Relaxed point defects in Mg2P2O7 (C2/m)

Each is one defect in a periodic cell, named by the atoms that it adds and removes. Nearby atoms may have rearranged, and its site needn't be the most stable one. Unless it was free, the lattice is the bulk crystal's, which may come from another functional.

O in place of one Mg atom (Mg15O57P16, charge -1, atomic moments summing to 0.8 μB), loosely relaxed in r2SCAN:
88
Lattice="4.3239 0 8.7635 6.4623 8.2882 0.0064 -6.4623 8.2882 -0.0064" pbc="T T T"
Mg 3.186 6.71 0.014
O 1.577 1.861 0.786
O -1.958 5.402 0.915
O 1.22 9.547 0.935
O 1.257 15.315 0.856
O 4.434 5.383 0.969
O 1.197 7.027 1.012
O -1.901 11.158 1.005
O 3.911 11.22 1.111
O 0.49 1.179 1.16
O -2.751 8.287 1.198
O 0.535 12.507 1.221
O 0.468 4.231 1.335
O 3.708 8.257 1.275
P -2.358 4.223 1.798
P 0.973 8.314 1.781
P -2.235 12.414 1.794
P 0.822 16.303 1.884
O 2.727 4.09 2.235
O -0.538 8.389 2.212
O 5.845 7.691 2.305
O 2.679 12.998 2.364
P 1.19 4.162 2.619
P 4.334 8.164 2.645
P -2.063 8.306 2.557
P 1.18 12.575 2.6
O -1.556 4.125 3.092
O -4.794 8.249 3.08
O 1.684 8.356 3.13
O -1.507 12.426 3.128
O 1.056 11.266 3.344
O 0.967 2.871 3.42
O -2.284 7.04 3.353
O 4.391 9.449 3.42
O -2.381 9.553 3.373
O 0.753 13.783 3.428
O 0.967 5.385 3.514
O 3.936 6.958 3.474
Mg -1.041 5.687 4.33
Mg 5.527 10.869 4.272
Mg 2.175 1.543 4.411
Mg 5.309 5.686 4.41
Mg 2.1 6.748 4.424
Mg 1.995 9.898 4.443
Mg -1.2 10.894 4.437
Mg 2.174 14.933 4.412
O 3.417 2.861 5.33
O 3.291 5.362 5.34
O 6.581 7.03 5.304
O 0.067 9.567 5.306
O 3.623 13.747 5.273
O 0.039 7.069 5.371
O 6.692 9.541 5.351
O 3.177 11.243 5.352
O 5.878 4.144 5.638
O 9.098 8.201 5.592
O 2.541 8.333 5.647
O 5.85 12.384 5.602
P 6.361 8.277 6.131
P 3.138 12.56 6.092
P 3.147 4.1 6.193
P -0.178 8.338 6.18
O 1.653 13.08 6.298
O 4.81 8.319 6.365
O 1.613 3.942 6.56
O -1.658 8.446 6.679
P 3.358 8.29 6.929
P 6.57 12.366 6.941
P 0.261 12.536 6.892
P 9.708 8.327 6.991
O 3.869 4.153 7.481
O 6.967 8.219 7.515
O 0.607 8.324 7.488
O 0.574 11.233 7.536
O 3.76 12.456 7.479
O -0.085 5.364 7.733
O 3.137 7.033 7.748
O 9.272 9.547 7.716
O 6.304 5.375 7.829
O 3.201 9.539 7.781
O 6.212 11.133 7.753
O 3.091 15.327 7.799
Mg 1.369 9.853 8.641
Mg 1.178 6.714 8.675
Mg 7.53 9.836 8.729
Mg 4.294 13.976 8.688
Mg 4.334 5.555 8.756
Mg 4.375 10.917 8.751

O in place of one Mg atom (Mg15O57P16, charge -3, atomic moments summing to 0.9 μB), loosely relaxed in r2SCAN:
88
Lattice="4.3239 0 8.7635 6.4623 8.2882 0.0064 -6.4623 8.2882 -0.0064" pbc="T T T"
Mg 3.191 6.732 0.005
Mg -0.098 14.129 0.1
O -5.243 7.257 0.786
O -1.937 5.409 0.873
O 1.244 9.543 0.938
O 4.454 5.399 0.953
O 1.242 7.017 1.014
O -4.609 9.744 0.989
O -1.903 11.183 0.996
O 3.859 11.243 1.075
O -2.626 8.195 1.155
O 0.476 4.177 1.274
O 3.689 8.213 1.32
O 0.561 12.559 1.256
P -5.311 8.576 1.625
O 6.205 9.218 1.717
P -2.34 4.232 1.758
P 1.012 8.305 1.781
P -2.237 12.436 1.78
O 2.729 4.187 2.196
O -0.495 8.37 2.184
O 2.722 13.067 2.348
P -2.004 8.279 2.525
P 1.19 4.163 2.568
O 5.723 7.414 2.622
P 1.234 12.586 2.626
P 4.318 8.032 2.712
O -1.539 4.075 3.05
O -4.734 8.278 3.035
O -1.504 12.44 3.114
O 1.653 8.351 3.152
O -2.211 7.017 3.343
O -2.303 9.534 3.339
O 1.16 11.244 3.312
O 1.026 2.91 3.421
O 0.891 5.404 3.422
O 3.701 6.855 3.505
O 4.214 9.351 3.523
O 0.834 13.741 3.522
Mg 5.604 10.737 4.117
Mg 5.374 5.809 4.234
Mg 2.311 14.991 4.202
Mg 2.211 1.5 4.33
Mg -1.015 5.624 4.325
Mg 2.22 9.862 4.362
Mg -1.171 10.913 4.443
Mg 1.994 6.734 4.468
O 3.437 2.822 5.308
O 0.039 7.047 5.335
O 0.063 9.549 5.289
O 6.801 9.542 5.298
O 3.645 13.761 5.253
O 3.031 5.299 5.391
O 6.342 7.059 5.406
O 3.15 11.286 5.409
O 2.654 16.453 5.549
O 5.865 4.225 5.591
O 5.897 12.327 5.58
O 2.584 8.329 5.671
P 6.325 8.361 6.136
P 3.135 12.616 6.119
P 3.084 4.026 6.201
P -0.167 8.319 6.155
O 1.65 13.146 6.312
O 4.834 8.785 6.414
O 1.603 3.684 6.677
O -1.648 8.385 6.669
P 6.709 4.292 6.86
P 3.407 8.388 6.948
P 9.708 8.301 6.961
P 6.559 12.292 6.951
O 3.876 4.133 7.448
O 0.65 8.271 7.434
O 6.961 8.254 7.509
O 0.523 11.266 7.479
O 3.768 12.549 7.504
O 2.817 1.244 7.663
O -0.021 5.319 7.708
O 3.414 7.09 7.705
O 6.296 5.398 7.825
O 3.091 9.588 7.83
O 6.123 11.094 7.775
O 3.037 15.32 7.777
Mg 1.258 9.881 8.648
Mg 4.372 5.564 8.707
Mg 7.553 9.792 8.749
Mg 0.994 6.726 8.755
Mg 4.335 10.947 8.762

O in place of one Mg atom (Mg15O57P16, charge +1, atomic moments summing to 0.9 μB), loosely relaxed in r2SCAN:
88
Lattice="4.3239 0 8.7635 6.4623 8.2882 0.0064 -6.4623 8.2882 -0.0064" pbc="T T T"
Mg -3.199 9.831 0.03
Mg -0.075 10.898 0.018
Mg 0.007 14 0.011
Mg -0.006 5.666 0.068
Mg 3.138 6.729 0.071
Mg 2.976 9.837 0.124
O -1.979 5.371 0.901
O 4.461 5.415 0.947
O 1.257 15.298 0.946
O 1.365 1.208 0.991
O 1.281 6.998 1.008
O 1.113 9.513 1.01
O -1.943 11.167 1.003
O 3.944 11.195 1.096
O -2.704 8.251 1.236
O 0.439 4.217 1.313
O 3.691 8.292 1.29
O 0.533 12.473 1.26
P -2.361 4.199 1.803
P 0.977 8.242 1.832
P -5.451 8.26 1.779
P -2.239 12.44 1.769
O 2.693 4.14 2.125
O 5.945 8.281 2.16
O -0.506 8.08 2.279
O 2.691 12.912 2.419
P 1.196 4.151 2.604
P -2.036 8.224 2.595
P 4.438 8.283 2.616
P 1.173 12.544 2.637
O -1.511 4.132 3.076
O -4.762 8.214 3.131
O -1.568 12.451 3.134
O 1.728 8.294 3.151
O 0.957 2.853 3.374
O -2.35 6.984 3.403
O 4.189 7.012 3.434
O -2.231 9.506 3.392
O 1.018 11.235 3.393
O 1.015 5.362 3.52
O 4.218 9.528 3.467
O 0.761 13.757 3.464
Mg 2.149 1.483 4.292
Mg -0.98 10.869 4.318
Mg 5.472 10.862 4.319
Mg -1.07 5.696 4.372
Mg 5.417 5.702 4.407
Mg 2.225 6.747 4.388
Mg 2.208 9.863 4.394
Mg 2.178 14.951 4.369
O 3.337 2.791 5.225
O 0.3 9.591 5.308
O 6.578 7.042 5.409
O 0.025 7.09 5.355
O 6.689 9.555 5.351
O 3.236 11.271 5.385
O 3.563 13.782 5.35
O 3.324 5.319 5.502
O 9.124 8.273 5.626
O 5.858 12.39 5.615
O 5.832 4.114 5.658
O 2.68 8.253 5.661
P 3.026 3.97 6.084
P -0.046 8.375 6.146
P 6.399 8.321 6.194
P 3.125 12.566 6.155
O 1.612 12.993 6.412
O -1.574 8.713 6.538
O 1.589 3.886 6.635
O 4.904 8.432 6.649
P 3.438 0.078 6.894
P 6.654 4.214 6.939
P 3.379 8.292 7.013
P 6.499 12.351 6.984
O 3.836 3.825 7.475
O 0.622 8.27 7.497
O 7.159 8.304 7.526
O 3.77 12.49 7.529
O 2.918 1.489 7.678
O 0.344 11.224 7.673
O -0.101 5.351 7.763
O 6.195 5.376 7.833
O 3.187 7.005 7.801
O 3.068 9.533 7.827
O 6.147 11.114 7.785
O 3.294 15.523 7.852
O 3.975 2.402 8.067
Mg 1.108 6.712 8.74

O in place of one P atom (Mg16O57P15, charge +1), loosely relaxed in r2SCAN:
88
Lattice="4.3239 0 8.7635 6.4623 8.2882 0.0064 -6.4623 8.2882 -0.0064" pbc="T T T"
Mg -0.197 2.576 0.038
Mg 3.217 6.704 0.033
Mg 3.227 9.809 0.021
Mg 0.036 10.836 0.025
O -5.544 8.232 0.617
O -5.194 9.481 0.626
O 4.441 5.342 0.954
O -1.994 5.35 0.953
O 1.194 7.013 0.98
O 1.278 9.52 0.975
O -1.901 11.108 0.995
O 4.451 11.127 0.99
O 0.472 4.073 1.246
O -2.789 8.209 1.226
O 3.852 8.264 1.286
O 0.477 12.479 1.253
P -2.247 4.109 1.793
P 0.965 8.274 1.796
P -2.229 12.367 1.782
O 2.709 4.013 2.133
O -0.553 8.388 2.204
O 2.704 12.379 2.205
O 6.978 7.803 2.461
P 1.204 4.082 2.581
P -2.087 8.265 2.575
O 5.964 8.871 2.648
P 1.185 12.402 2.6
P 4.386 8.362 2.7
O -1.514 4.108 3.124
O 1.698 8.229 3.125
O -1.545 12.422 3.137
O 1.578 16.442 3.15
O 0.942 2.836 3.403
O 0.991 5.35 3.39
O -2.284 7.002 3.394
O -2.416 9.512 3.397
O 0.891 11.129 3.371
O 0.983 13.651 3.44
O 4.291 7.064 3.459
O 3.977 9.611 3.457
Mg 2.111 1.55 4.418
Mg -1.053 5.662 4.37
Mg 5.412 5.662 4.422
Mg 2.142 6.691 4.403
Mg 2.08 9.819 4.394
Mg -1.096 10.841 4.36
Mg 5.431 10.845 4.382
Mg 2.198 14.904 4.478
O 0.148 6.982 5.332
O 0.128 9.499 5.312
O 3.258 11.167 5.344
O 3.551 13.677 5.345
O 3.227 2.906 5.38
O 3.434 5.411 5.359
O 6.664 6.993 5.37
O 6.665 9.53 5.387
O 9.105 8.242 5.631
O 2.627 8.254 5.635
O 5.854 4.082 5.656
O 5.899 12.404 5.681
P -0.088 8.244 6.145
P 3.138 12.443 6.136
P 3.116 4.178 6.193
P 6.411 8.254 6.179
O 4.878 8.27 6.501
O 1.635 12.782 6.453
O -1.593 8.265 6.603
O 1.631 4.432 6.706
P 3.385 8.252 6.948
P 6.629 4.169 6.965
P 9.804 8.251 6.983
P 6.565 12.496 7.044
O 3.877 4.095 7.507
O 0.677 8.239 7.459
O 7.084 8.251 7.542
O 3.81 12.328 7.496
O 3.058 1.222 7.777
O 6.282 5.394 7.809
O 3.17 6.982 7.767
O 3.159 9.493 7.798
O 0.156 11.179 7.753
O 3.091 15.271 7.783
O -0.255 5.461 7.867
O 6.4 11.222 7.855
Mg 1.312 6.688 8.616
Mg 4.396 5.644 8.75
Mg 1.254 9.798 8.698
Mg 4.163 13.852 8.675

O in place of one P atom (Mg16O57P15, charge -1), loosely relaxed in r2SCAN:
88
Lattice="4.3239 0 8.7635 6.4623 8.2882 0.0064 -6.4623 8.2882 -0.0064" pbc="T T T"
Mg -0.039 2.525 0.028
Mg -0.043 14.051 0.031
Mg 3.213 6.774 0.087
Mg 3.212 9.802 0.087
O -5.017 7.071 0.829
O -5.015 9.505 0.831
O -1.976 5.385 0.957
O 4.452 5.423 0.964
O 1.211 7.03 0.999
O 1.205 9.543 0.999
O -1.979 11.191 0.956
O 4.449 11.154 0.963
O -2.618 8.287 1.144
O 0.462 4.095 1.244
O 0.463 12.479 1.244
O 3.816 8.288 1.337
O -5.313 8.287 1.587
P -2.249 4.128 1.769
P 0.956 8.286 1.826
P -2.25 12.448 1.769
O 2.692 4.145 2.167
O 2.692 12.438 2.168
O -0.529 8.28 2.281
P 1.177 4.127 2.585
P -2.081 8.286 2.558
P 1.177 12.45 2.585
O -4.521 8.287 2.833
P 4.365 8.289 2.8
O 5.839 8.293 2.962
O -1.544 4.105 3.115
O -1.544 12.469 3.114
O 1.652 8.288 3.161
O 0.948 2.864 3.393
O 0.902 5.381 3.392
O -2.329 7.018 3.374
O -2.324 9.555 3.373
O 0.904 11.196 3.394
O 0.944 13.713 3.391
O 3.891 6.971 3.494
O 3.888 9.606 3.493
Mg 2.158 1.553 4.306
Mg 5.411 5.832 4.288
Mg 5.41 10.742 4.288
Mg 2.156 15.022 4.306
Mg -1.099 5.664 4.372
Mg 2.108 6.721 4.393
Mg 2.107 9.854 4.394
Mg -1.098 10.911 4.373
O 3.425 2.847 5.324
O 0.116 7.021 5.312
O 0.117 9.554 5.312
O 3.421 13.726 5.325
O 3.24 5.359 5.413
O 6.696 7.017 5.389
O 6.698 9.56 5.389
O 3.245 11.213 5.415
O 5.854 4.209 5.64
O 9.101 8.288 5.592
O 5.853 12.367 5.64
O 2.594 8.287 5.662
P -0.095 8.288 6.128
P 3.114 4.069 6.182
P 6.422 8.288 6.174
P 3.115 12.503 6.183
O 4.872 8.29 6.467
O 1.613 3.882 6.618
O -1.602 8.288 6.573
O 1.613 12.68 6.622
P 6.557 4.214 6.991
P 3.377 8.288 6.954
P 9.796 8.288 6.951
P 6.558 12.359 6.99
O 0.667 8.287 7.436
O 3.854 4.085 7.512
O 3.857 12.492 7.513
O 7.074 8.288 7.55
O 3.087 1.256 7.761
O -0.054 5.375 7.762
O 6.25 5.436 7.849
O 3.166 7.028 7.783
O 3.163 9.549 7.782
O 6.248 11.139 7.85
O -0.062 11.199 7.763
O 3.086 15.32 7.761
Mg 1.19 6.748 8.697
Mg 1.189 9.826 8.698
Mg 4.342 5.673 8.759
Mg 4.341 10.902 8.759

O in place of one P atom (Mg16O57P15, charge -3), loosely relaxed in r2SCAN:
88
Lattice="4.3239 0 8.7635 6.4623 8.2882 0.0064 -6.4623 8.2882 -0.0064" pbc="T T T"
Mg 0.05 10.809 0.04
Mg -0.111 13.997 0.027
Mg -0.184 2.509 0.116
Mg 0.033 5.737 0.082
Mg 3.234 6.787 0.141
Mg 3.181 9.777 0.105
O -5.176 7.011 0.395
O -5.2 9.497 0.409
O -5.749 8.242 0.947
O -1.999 5.388 0.98
O 4.508 5.413 0.982
O 1.403 6.991 1.012
O 1.356 9.536 0.999
O -1.966 11.171 0.99
O 4.374 11.174 0.972
O -2.863 8.256 1.222
O 0.502 12.453 1.242
O 0.459 4.08 1.278
O 3.888 8.338 1.378
P -2.267 4.143 1.799
P 0.933 8.256 1.796
P -2.222 12.435 1.773
O -0.53 8.225 1.933
O 2.71 4.245 2.096
O 2.702 12.474 2.287
P 1.229 4.139 2.59
P 1.166 12.448 2.609
P -2.83 8.246 2.747
P 4.432 8.507 2.816
O 5.87 8.937 2.881
O -1.492 4.067 3.103
O -1.557 12.463 3.138
O -4.316 8.249 3.225
O 1.621 8.254 3.175
O 1.109 2.879 3.414
O 0.948 5.381 3.413
O -2.33 6.942 3.395
O -2.324 9.552 3.395
O 0.86 11.189 3.391
O 0.911 13.712 3.412
O 4.184 7.141 3.55
O 3.768 9.708 3.557
Mg 5.629 10.617 4.077
Mg -1.085 5.669 4.339
Mg 5.441 5.77 4.349
Mg -1.077 10.829 4.324
Mg 2.187 6.754 4.355
Mg 2.002 9.819 4.424
Mg 2.217 1.517 4.454
Mg 2.163 14.991 4.453
O 0.078 6.995 5.334
O 0.079 9.52 5.329
O 3.54 13.688 5.338
O 3.6 2.806 5.361
O 3.266 5.313 5.384
O 6.66 7.035 5.381
O 6.762 9.558 5.432
O 2.869 11.244 5.535
O 5.929 4.218 5.642
O 5.863 12.265 5.581
O 9.115 8.247 5.728
O 2.625 8.257 5.661
P 3.169 4.019 6.172
P -0.115 8.256 6.155
P 6.428 8.295 6.198
P 3.063 12.545 6.225
O 1.656 3.651 6.427
O 4.882 8.361 6.472
O 1.64 13.13 6.642
O -1.598 8.276 6.677
P 6.628 12.251 6.897
P 6.64 4.316 6.989
P 3.382 8.281 6.971
P 9.804 8.274 7.07
O 0.742 8.264 7.394
O 3.818 4.087 7.546
O 3.838 12.441 7.535
O 0.177 5.265 7.639
O 7.066 8.251 7.57
O 0.262 11.299 7.71
O 3.017 1.259 7.817
O 3.207 7.006 7.775
O 3.156 9.524 7.808
O 6.269 11.076 7.799
O 6.166 5.472 7.855
O 3.044 15.311 7.855
Mg 1.109 6.747 8.721
Mg 1.115 9.778 8.74

O in place of one P atom (Mg16O57P15, charge +2, atomic moments summing to 0.8 μB), loosely relaxed in r2SCAN:
88
Lattice="4.3239 0 8.7635 6.4623 8.2882 0.0064 -6.4623 8.2882 -0.0064" pbc="T T T"
Mg 0.076 5.698 0.005
Mg 3.232 6.72 0.02
Mg 3.265 9.86 0.005
Mg 0.078 10.858 0.04
O -5.527 7.744 0.536
O -5.482 8.959 0.566
O -1.997 5.379 0.964
O 4.461 5.38 0.96
O 1.231 7.035 0.953
O 1.276 9.54 0.967
O -1.917 11.151 0.973
O 4.542 11.151 0.961
O 0.483 4.11 1.236
O -2.875 8.271 1.255
O 3.852 8.295 1.255
O 0.482 12.485 1.256
P -2.221 4.113 1.777
P 0.963 8.287 1.774
P -2.222 12.406 1.784
O -0.581 8.344 2.134
O 2.72 12.278 2.134
O 2.719 4.061 2.151
P 1.205 4.108 2.575
P -2.1 8.287 2.58
O 5.971 8.856 2.598
P 1.222 12.405 2.583
P 4.329 8.378 2.682
O 6.811 7.753 2.853
O -1.527 4.14 3.129
O 1.678 8.247 3.114
O -1.524 12.441 3.134
O 1.526 16.469 3.195
O 0.939 2.846 3.375
O 0.976 5.369 3.391
O -2.317 7.026 3.409
O 4.288 7.092 3.448
O -2.386 9.537 3.411
O 3.953 9.641 3.408
O 0.908 11.15 3.384
O 1.061 13.663 3.414
Mg -1.021 10.857 4.316
Mg -1.038 5.688 4.352
Mg 5.4 5.667 4.449
Mg 2.113 6.717 4.399
Mg 2.109 9.841 4.385
Mg 5.38 10.886 4.413
Mg 2.113 1.629 4.464
Mg 2.221 14.902 4.497
O 3.453 5.478 5.318
O 0.18 7.011 5.326
O 0.168 9.534 5.322
O 6.64 9.51 5.339
O 3.419 11.103 5.348
O 3.166 2.983 5.412
O 6.701 6.969 5.396
O 3.355 13.616 5.428
O 2.641 8.276 5.631
O 9.1 8.281 5.619
O 5.861 4.058 5.679
O 5.891 12.47 5.677
P -0.065 8.273 6.137
P 3.092 4.279 6.178
P 6.43 8.25 6.175
P 3.136 12.323 6.19
O 4.9 8.219 6.505
O -1.58 8.258 6.545
O 1.629 12.195 6.642
O 1.618 4.604 6.682
P 3.408 8.267 6.936
P 6.566 4.042 7.028
P 9.825 8.279 6.953
P 6.567 12.566 7.036
O 3.86 4.227 7.487
O 0.676 8.281 7.473
O 7.113 8.291 7.53
O 3.874 12.313 7.516
O 3.131 1.253 7.761
O 6.388 5.328 7.819
O 3.168 7.023 7.786
O 3.201 9.521 7.779
O 6.473 11.272 7.825
O 3.108 15.312 7.774
O -0.274 5.509 7.88
O -0.186 11.082 7.878
Mg 1.335 6.687 8.595
Mg 1.364 9.853 8.612
Mg 4.193 2.702 8.664
Mg 4.164 13.855 8.67

O in place of one P atom (Mg16O57P15, charge -2, atomic moments summing to 0.9 μB), loosely relaxed in r2SCAN:
88
Lattice="4.3239 0 8.7635 6.4623 8.2882 0.0064 -6.4623 8.2882 -0.0064" pbc="T T T"
Mg 0.079 10.786 0.048
Mg -0.192 2.596 0.07
Mg 0.057 5.762 0.093
Mg 3.252 6.764 0.131
Mg 3.203 9.781 0.098
O -5.221 7.108 0.623
O -5.23 9.442 0.564
O -5.907 8.275 0.776
O -2.022 5.382 0.972
O 4.537 5.394 0.963
O 1.433 6.996 1
O 1.387 9.525 0.978
O -1.935 11.158 0.976
O 4.394 11.177 0.977
O -2.88 8.268 1.232
O 0.52 12.448 1.235
O 0.46 4.094 1.277
O 3.906 8.329 1.351
P -2.268 4.141 1.808
P 0.936 8.254 1.778
P -2.201 12.422 1.762
O -0.528 8.222 1.9
O 2.722 4.206 2.059
O 2.705 12.455 2.303
P 1.246 4.144 2.582
P 1.164 12.429 2.612
P -2.868 8.245 2.764
P 4.461 8.492 2.784
O 5.905 8.92 2.826
O -1.483 4.08 3.106
O -1.555 12.443 3.135
O -4.355 8.244 3.196
O 1.639 8.251 3.152
O 1.1 2.875 3.394
O 0.996 5.38 3.416
O -2.353 6.942 3.396
O -2.352 9.545 3.414
O 0.852 11.166 3.379
O 0.903 13.694 3.412
O 4.215 7.136 3.52
O 3.809 9.684 3.544
Mg 5.636 10.616 4.054
Mg -1.109 5.673 4.349
Mg 2.251 6.755 4.307
Mg -1.094 10.818 4.332
Mg 2.192 1.516 4.44
Mg 5.419 5.739 4.376
Mg 2.018 9.806 4.387
Mg 2.142 14.978 4.443
O 0.104 9.516 5.331
O 3.471 2.853 5.376
O 3.401 5.372 5.357
O 0.068 6.987 5.353
O 6.671 7.019 5.378
O 6.746 9.548 5.424
O 3.475 13.664 5.355
O 2.876 11.202 5.504
O 5.847 12.313 5.598
O 5.936 4.149 5.656
O 2.622 8.241 5.659
O 9.117 8.246 5.713
P 3.168 4.111 6.175
P -0.108 8.257 6.151
P 6.437 8.278 6.197
P 3.046 12.488 6.225
O 1.635 4.037 6.496
O 4.893 8.315 6.505
O -1.587 8.327 6.688
O 1.631 12.999 6.736
P 6.573 12.355 6.93
P 6.604 4.253 7.023
P 3.387 8.262 6.962
P 9.807 8.279 7.049
O 0.699 8.26 7.437
O 3.84 4.122 7.539
O 3.854 12.368 7.515
O 7.102 8.244 7.557
O -0.075 5.347 7.738
O 3.041 1.262 7.818
O 3.174 6.996 7.781
O 3.162 9.509 7.799
O 6.345 11.127 7.798
O 0.131 11.237 7.784
O 3.109 15.304 7.843
O 6.161 5.444 7.854
Mg 1.197 6.751 8.703
Mg 1.245 9.789 8.705
Mg 4.276 13.918 8.718

Mg in place of one O atom (Mg17O55P16, charge +2), loosely relaxed in r2SCAN:
88
Lattice="4.3239 0 8.7635 6.4623 8.2882 0.0064 -6.4623 8.2882 -0.0064" pbc="T T T"
Mg -0.007 2.595 0.016
Mg -3.315 9.858 0.006
Mg -0.266 5.741 0.074
Mg 3.015 6.456 0.632
O -2.069 5.468 0.939
O 1.098 7.018 0.949
O 1.235 9.53 0.872
O -2.084 11.2 0.935
O 1.281 15.291 0.92
O 1.216 1.239 0.995
O 4.239 11.239 0.974
O -1.738 13.723 0.959
O 0.446 4.194 1.227
O 3.765 8.234 1.21
O -2.771 8.287 1.237
O 0.547 12.372 1.16
P 0.949 8.328 1.744
P -2.181 12.478 1.723
P -2.322 4.22 1.781
O 2.725 4.603 1.894
P -5.358 8.24 1.855
O -0.545 8.436 2.215
O 5.995 8.205 2.313
O 2.684 12.766 2.385
P 1.273 4.255 2.5
P -2.058 8.321 2.57
P 4.467 8.266 2.577
P 1.125 12.465 2.553
O 1.714 8.298 3.045
O -1.496 4.188 3.06
O -1.624 12.374 3.124
O 1.254 2.987 3.308
O 0.707 13.727 3.313
O 0.984 5.486 3.351
O -2.249 7.015 3.365
O 4.108 7.008 3.375
O -2.393 9.532 3.421
O 4.188 9.544 3.355
O 0.959 11.202 3.361
Mg 2.286 14.862 3.81
Mg -0.823 5.74 4.219
Mg 5.324 5.694 4.349
Mg 2.196 9.863 4.289
Mg 5.351 10.919 4.322
Mg 2.226 1.643 4.411
Mg 2.22 6.782 4.364
Mg -1.075 10.88 4.386
O 0.265 9.609 5.242
O 6.666 9.606 5.22
O 3.501 11.21 5.183
O 3.39 5.41 5.322
O 0.167 7.088 5.297
O 6.481 7.083 5.348
O 3.49 2.889 5.397
O 2.711 13.634 5.433
O 5.859 12.508 5.548
O 9.055 8.237 5.588
O 2.631 8.344 5.599
O 5.934 4.19 5.663
P -0.038 8.376 6.07
P 6.296 8.416 6.095
P 3.012 12.286 6.118
P 3.164 4.165 6.165
O -1.587 8.576 6.349
O 1.63 4.071 6.49
Mg 8.065 6.579 6.583
O 4.835 8.6 6.556
O 1.618 11.695 6.574
P 3.436 0.107 6.88
P 6.572 12.428 6.896
P 3.306 8.383 6.956
P 0.202 12.28 6.966
O 0.588 8.337 7.45
O 7.099 8.259 7.395
O 3.796 12.468 7.398
O 3.844 4.235 7.523
O 3.286 15.356 7.622
O 3.081 1.307 7.734
O 6.924 5.344 7.677
O -0.115 5.383 7.732
O 3.125 7.096 7.731
O 6.28 11.142 7.661
O 3.017 9.606 7.799
O -0.309 11.19 7.87
Mg 4.354 10.88 8.65
Mg 1.002 6.769 8.701
Mg 7.531 9.802 8.719
Mg 4.402 14.001 8.705

Mg in place of one O atom (Mg17O55P16, charge +4), loosely relaxed in r2SCAN:
88
Lattice="4.3239 0 8.7635 6.4623 8.2882 0.0064 -6.4623 8.2882 -0.0064" pbc="T T T"
Mg 0.065 2.605 0.006
Mg -0.025 10.953 0.029
O 1.287 6.982 0.845
O -2.037 11.26 0.928
O 1.53 1.356 0.99
O -1.851 5.475 0.983
O 1.116 9.528 1.028
O 4.337 11.256 0.991
O 4.265 5.504 1.073
O 1 15.474 1.061
O 0.464 12.586 1.208
O 0.493 4.117 1.259
O 3.849 8.335 1.259
O -3.02 8.097 1.403
Mg 5.468 7.006 1.525
P 0.944 8.189 1.651
P -4.701 8.352 1.696
P -2.266 4.241 1.791
P 4.138 4.167 1.829
O -0.527 7.986 2.176
O 2.681 12.817 2.158
O 2.676 4.049 2.345
P 1.131 4.119 2.635
P 1.175 12.595 2.565
P -2.01 8.182 2.718
P 3.614 8.385 2.772
O 1.953 8.126 2.973
O -1.591 4.156 3.146
O -1.513 12.492 3.101
O -4.8 8.344 3.193
O 4.389 7.203 3.334
O -2.149 9.534 3.31
O 0.876 5.409 3.415
O 3.831 9.69 3.445
O 1.016 11.304 3.364
O 0.804 13.842 3.374
O 0.837 2.876 3.452
O -2.335 6.998 3.558
Mg -1.048 10.925 4.329
Mg -1.113 5.646 4.409
Mg 5.348 10.898 4.394
Mg 2.06 1.624 4.518
Mg 5.367 5.718 4.475
Mg 2.045 15.026 4.513
Mg 2.062 10.074 4.594
Mg 1.917 6.574 4.651
O 3.53 2.82 5.292
O 3.341 5.357 5.327
O 0.176 9.554 5.333
O 0.091 7.042 5.37
O 6.591 7.062 5.417
O 6.663 9.595 5.361
O 3.469 11.185 5.424
O 3.243 13.706 5.437
O 5.905 4.155 5.58
O 2.611 8.287 5.612
O 5.84 12.453 5.667
O 9.106 8.27 5.767
P 3.188 4.051 6.114
P -0.084 8.317 6.189
P 6.378 8.354 6.185
P 3.128 12.423 6.226
O 1.648 3.824 6.409
O 4.854 8.488 6.513
O -1.566 8.34 6.676
O 1.628 12.163 6.665
P 6.549 4.083 6.943
P 3.374 8.345 6.941
P 6.654 12.34 6.933
P 9.845 8.319 7.086
O 3.829 4.124 7.48
O 0.686 8.275 7.511
O 7.072 8.333 7.543
O 3.869 12.492 7.546
O 6.334 5.348 7.746
O 0.149 5.374 7.723
O 3.236 7.05 7.738
O -0.268 11.119 7.716
O 3.06 9.561 7.809
O 6.297 11.165 7.819
O 3.123 1.288 7.891
O 3.211 15.357 7.992
Mg 4.775 13.961 8.429
Mg 1.457 6.64 8.519
Mg 1.172 10.027 8.549
Mg 7.464 6.684 8.609
Mg 4.375 5.613 8.721
Mg 7.645 9.929 8.688
